Relaxed structures: R-3m RbNdS2(0001) on R-3m Bi2Te3(0001)

2 cells of RbNdS2(0001) on 2 of Bi2Te3(0001), with [11-20] along [1-210]; the film is strained by +4.7% and +4.7% in the plane and −4.2% along its normal. The learned potential PET-MAD placed the film on the substrate, for up to three pairs of terminations. DFT then relaxed up to 6 Å on each side of the interface, with the rest of the substrate held and the rest of the film rigid, and the same atoms of each slab alone.

The interface (12 Bi, 6 Nd, 6 Rb, 12 S and 18 Te atoms), relaxed in r2SCAN+rVV10:
54
Lattice="4.3932 0 0 0 7.6092 0 0 0 67.2" pbc="T T F"
Te 0.007 0.005 7.064
Te 2.204 3.81 7.064
Bi 2.203 1.273 8.772
Bi 0.007 5.078 8.772
Te 0.003 2.54 10.836
Te 2.2 6.345 10.836
Bi 0 0 12.872
Bi 2.197 3.805 12.872
Te 2.197 1.268 14.591
Te 0 5.073 14.591
Te 0 2.536 17.604
Te 2.197 6.341 17.604
Bi 0 0 19.323
Bi 2.197 3.805 19.323
Te 2.197 1.268 21.361
Te 0 5.073 21.361
Bi 0 2.536 23.399
Bi 2.197 6.341 23.399
Te 0 0 25.118
Te 2.197 3.805 25.118
Te 2.197 1.268 28.131
Te 0 5.073 28.131
Bi 0 2.536 29.85
Bi 2.197 6.341 29.85
Te 2.193 3.798 31.913
Te 4.391 7.608 31.913
Bi 2.194 1.27 33.932
Bi 4.389 5.035 33.93
Te 2.192 6.335 35.639
Te 4.391 2.518 35.664
Rb 4.369 5.078 38.605
S 4.365 2.616 40.649
S 2.17 6.335 40.585
Nd 4.365 0.07 41.971
Nd 2.169 3.819 42.065
S 2.169 1.276 43.466
S 4.365 5.138 43.488
Rb 4.365 2.572 45.699
Rb 2.168 6.377 45.699
S 4.364 0.038 47.934
S 2.168 3.843 47.934
Nd 2.17 1.305 49.358
Nd 4.366 5.109 49.358
S 4.366 2.573 50.788
S 2.169 6.377 50.788
Rb 4.365 0.036 53.02
Rb 2.168 3.84 53.02
S 2.167 1.337 55.234
S 4.364 5.076 55.223
Nd 2.167 6.401 56.657
Nd 4.364 2.547 56.76
S 4.367 0 58.145
S 2.168 3.882 58.219
Rb 4.366 5.153 60.128

The strained slab of R-3m RbNdS2(0001) alone (6 Nd, 6 Rb and 12 S atoms), relaxed in r2SCAN+rVV10:
24
Lattice="4.3932 0 0 0 7.6092 0 0 0 34.56" pbc="T T F"
Rb 4.361 5.046 6.581
S 4.361 2.6 8.539
S 2.165 6.322 8.456
Nd 4.361 0.061 9.884
Nd 2.164 3.802 9.983
S 2.164 1.259 11.363
S 4.361 5.133 11.383
Rb 4.36 2.562 13.62
Rb 2.164 6.366 13.62
S 4.36 0.028 15.855
S 2.163 3.832 15.855
Nd 2.165 1.294 17.279
Nd 4.362 5.099 17.279
S 4.361 2.562 18.709
S 2.165 6.367 18.709
Rb 4.36 0.025 20.941
Rb 2.164 3.83 20.941
S 4.359 5.065 23.145
S 2.162 1.327 23.155
Nd 2.163 6.39 24.578
Nd 4.359 2.536 24.681
S 2.164 3.872 26.141
S 4.362 7.599 26.066
Rb 4.362 5.143 28.049
